Relaxed structures from a DFT study of the reaction AsH3(g) → AsH2* + H* (dissociative adsorption) at the two atoms of one dimer (bare Ge and bare Ge) on clean Si(001)-2×1

They can include metastable forms and reference structures, such as a clean host or a free molecule. Learned potentials proposed many of the starting structures, and made any amorphous part.

A slab (AsGe2H35Si110), relaxed in r2SCAN+rVV10 with the first 64 atoms held:
148
Lattice="15.3748 0 0 0 15.3748 0 0 0 25" pbc="T T F"
H 1.922 0.789 6
H 5.766 0.789 6
H 9.609 0.789 6
H 13.453 0.789 6
H 1.922 3.055 6
H 5.766 3.055 6
H 9.609 3.055 6
H 13.453 3.055 6
H 1.922 4.633 6
H 5.766 4.633 6
H 9.609 4.633 6
H 13.453 4.633 6
H 1.922 6.899 6
H 5.766 6.899 6
H 9.609 6.899 6
H 13.453 6.899 6
H 1.922 8.476 6
H 5.766 8.476 6
H 9.609 8.476 6
H 13.453 8.476 6
H 1.922 10.742 6
H 5.766 10.742 6
H 9.609 10.742 6
H 13.453 10.742 6
H 1.922 12.32 6
H 5.766 12.32 6
H 9.609 12.32 6
H 13.453 12.32 6
H 1.922 14.586 6
H 5.766 14.586 6
H 9.609 14.586 6
H 13.453 14.586 6
Si 1.922 1.922 6.968
Si 5.766 1.922 6.968
Si 9.609 1.922 6.968
Si 13.453 1.922 6.968
Si 1.922 5.766 6.968
Si 5.766 5.766 6.968
Si 9.609 5.766 6.968
Si 13.453 5.766 6.968
Si 1.922 9.609 6.968
Si 5.766 9.609 6.968
Si 9.609 9.609 6.968
Si 13.453 9.609 6.968
Si 1.922 13.453 6.968
Si 5.766 13.453 6.968
Si 9.609 13.453 6.968
Si 13.453 13.453 6.968
Si 0 1.922 8.327
Si 3.844 1.922 8.327
Si 7.687 1.922 8.327
Si 11.531 1.922 8.327
Si 0 5.766 8.327
Si 3.844 5.766 8.327
Si 7.687 5.766 8.327
Si 11.531 5.766 8.327
Si 0 9.609 8.327
Si 3.844 9.609 8.327
Si 7.687 9.609 8.327
Si 11.531 9.609 8.327
Si 0 13.453 8.327
Si 3.844 13.453 8.327
Si 7.687 13.453 8.327
Si 11.531 13.453 8.327
Si 3.909 -0.001 9.683
Si 7.669 0.002 9.683
Si 11.591 0 9.682
Si 15.358 0 9.685
Si 3.861 3.843 9.683
Si 7.632 3.845 9.687
Si 11.546 3.845 9.687
Si 15.312 3.843 9.68
Si 3.909 7.688 9.684
Si 7.668 7.686 9.684
Si 11.588 7.688 9.685
Si 15.356 7.687 9.686
Si 3.862 11.532 9.683
Si 7.627 11.529 9.684
Si 11.544 11.53 9.686
Si 15.311 11.532 9.677
Si 1.954 -0.001 10.942
Si 9.634 0 10.94
Si 1.891 3.843 10.938
Si 1.952 7.688 10.941
Si 9.63 7.688 10.945
Si 1.891 11.531 10.934
Si 9.584 3.852 10.959
Si 9.578 11.522 10.951
Si 13.481 0.001 11.138
Si 5.738 3.84 11.138
Si 13.428 3.841 11.137
Si 5.795 7.691 11.145
Si 13.478 7.686 11.14
Si 5.737 11.534 11.138
Si 13.429 11.533 11.131
Si 5.795 15.371 11.144
Si 1.924 1.922 12.267
Si 9.615 1.92 12.272
Si 1.924 5.765 12.265
Si 9.619 5.779 12.288
Si 1.922 9.614 12.265
Si 9.614 9.595 12.277
Si 1.923 13.448 12.266
Si 9.606 13.457 12.257
Si 5.771 1.92 12.549
Si 13.453 1.921 12.547
Si 5.765 5.761 12.545
Si 13.453 5.759 12.544
Si 5.774 9.618 12.548
Si 13.447 9.615 12.537
Si 13.448 13.453 12.54
Si 5.779 13.45 12.554
Si 3.742 1.816 13.802
Si 11.432 1.81 13.808
Si 0.106 2.029 13.8
Si 7.799 2.016 13.804
Si 7.788 5.642 13.796
Si 0.106 5.654 13.796
Si 3.739 5.87 13.8
Si 11.445 5.873 13.819
Si 3.741 9.509 13.799
Si 11.419 9.518 13.775
Si 0.099 9.716 13.791
Si 7.796 9.764 13.805
Si 0.1 13.346 13.794
Si 7.808 13.331 13.812
Si 11.404 13.546 13.756
Si 3.742 13.556 13.801
Si 0.99 -0.001 14.529
Si 2.854 3.843 14.538
Si 10.549 3.844 14.524
Si 0.987 7.686 14.525
Si 2.857 11.533 14.548
Si 8.686 15.361 14.526
Ge 8.637 7.703 14.637
Si 10.668 11.533 14.742
Si 8.327 3.835 15.243
Si 3.21 7.69 15.249
Si 10.911 15.353 15.236
Si 0.628 3.843 15.26
Si 0.617 11.53 15.257
Si 8.314 11.542 15.32
Si 3.212 15.373 15.254
Ge 11.024 7.706 15.405
H 13.37 11.559 16.711
As 11.866 11.564 16.848
H 11.649 12.743 17.746
H 11.649 10.427 17.799

A slab (AsGe2H35Si110), relaxed in r2SCAN+rVV10 with the first 64 atoms held:
148
Lattice="15.3748 0 0 0 15.3748 0 0 0 25" pbc="T T F"
H 1.922 0.789 6
H 5.766 0.789 6
H 9.609 0.789 6
H 13.453 0.789 6
H 1.922 3.055 6
H 5.766 3.055 6
H 9.609 3.055 6
H 13.453 3.055 6
H 1.922 4.633 6
H 5.766 4.633 6
H 9.609 4.633 6
H 13.453 4.633 6
H 1.922 6.899 6
H 5.766 6.899 6
H 9.609 6.899 6
H 13.453 6.899 6
H 1.922 8.476 6
H 5.766 8.476 6
H 9.609 8.476 6
H 13.453 8.476 6
H 1.922 10.742 6
H 5.766 10.742 6
H 9.609 10.742 6
H 13.453 10.742 6
H 1.922 12.32 6
H 5.766 12.32 6
H 9.609 12.32 6
H 13.453 12.32 6
H 1.922 14.586 6
H 5.766 14.586 6
H 9.609 14.586 6
H 13.453 14.586 6
Si 1.922 1.922 6.968
Si 5.766 1.922 6.968
Si 9.609 1.922 6.968
Si 13.453 1.922 6.968
Si 1.922 5.766 6.968
Si 5.766 5.766 6.968
Si 9.609 5.766 6.968
Si 13.453 5.766 6.968
Si 1.922 9.609 6.968
Si 5.766 9.609 6.968
Si 9.609 9.609 6.968
Si 13.453 9.609 6.968
Si 1.922 13.453 6.968
Si 5.766 13.453 6.968
Si 9.609 13.453 6.968
Si 13.453 13.453 6.968
Si 0 1.922 8.327
Si 3.844 1.922 8.327
Si 7.687 1.922 8.327
Si 11.531 1.922 8.327
Si 0 5.766 8.327
Si 3.844 5.766 8.327
Si 7.687 5.766 8.327
Si 11.531 5.766 8.327
Si 0 9.609 8.327
Si 3.844 9.609 8.327
Si 7.687 9.609 8.327
Si 11.531 9.609 8.327
Si 0 13.453 8.327
Si 3.844 13.453 8.327
Si 7.687 13.453 8.327
Si 11.531 13.453 8.327
Si 3.908 0 9.682
Si 7.672 0 9.686
Si 11.594 0 9.682
Si 15.357 0 9.685
Si 3.859 3.842 9.684
Si 7.633 3.845 9.687
Si 11.548 3.842 9.684
Si 15.311 3.843 9.681
Si 3.907 7.687 9.68
Si 7.671 7.687 9.683
Si 11.592 7.687 9.682
Si 15.352 7.687 9.685
Si 3.86 11.532 9.684
Si 7.633 11.53 9.687
Si 11.548 11.533 9.684
Si 15.31 11.532 9.681
Si 1.954 0 10.94
Si 9.64 0 10.943
Si 1.89 3.844 10.941
Si 1.951 7.688 10.933
Si 9.637 7.687 10.941
Si 1.89 11.531 10.94
Si 9.588 3.85 10.954
Si 9.588 11.524 10.955
Si 5.793 0 11.141
Si 13.48 0 11.141
Si 5.737 3.838 11.136
Si 13.425 3.844 11.138
Si 5.792 7.688 11.138
Si 13.476 7.688 11.143
Si 5.737 11.536 11.136
Si 13.425 11.531 11.138
Si 1.92 1.922 12.268
Si 9.612 1.92 12.273
Si 1.918 5.771 12.265
Si 9.611 5.773 12.274
Si 1.918 9.606 12.265
Si 9.611 9.601 12.274
Si 1.92 13.452 12.268
Si 9.612 13.454 12.273
Si 13.447 1.923 12.547
Si 5.763 5.759 12.538
Si 13.437 5.762 12.547
Si 5.763 9.615 12.538
Si 13.436 9.613 12.546
Si 13.446 13.452 12.548
Si 5.766 1.919 12.551
Si 5.765 13.456 12.552
Si 3.736 1.814 13.805
Si 11.426 1.813 13.811
Si 0.099 2.028 13.799
Si 7.793 2.019 13.806
Si 7.801 5.644 13.755
Si 0.096 5.658 13.796
Si 3.739 5.871 13.794
Si 11.421 5.879 13.818
Si 3.738 9.507 13.793
Si 11.42 9.497 13.818
Si 0.096 9.715 13.795
Si 7.801 9.73 13.756
Si 0.1 13.343 13.799
Si 7.793 13.353 13.807
Si 3.735 13.563 13.805
Si 11.425 13.563 13.812
Si 0.978 -0.001 14.536
Si 8.691 -0.001 14.541
Si 2.847 3.844 14.53
Si 10.537 3.847 14.512
Si 0.972 7.687 14.541
Si 2.845 11.534 14.53
Si 10.537 11.529 14.515
Ge 8.503 7.688 14.812
Si 8.314 3.848 15.23
Si 8.313 11.524 15.232
Si 3.201 0.001 15.261
Si 10.914 0.001 15.271
Si 0.624 3.845 15.254
Si 3.212 7.69 15.252
Si 0.622 11.528 15.258
Ge 10.99 7.688 15.458
H 5.617 7.755 16.671
As 7.112 7.665 16.903
H 7.187 6.433 17.755
H 7.311 8.727 17.943
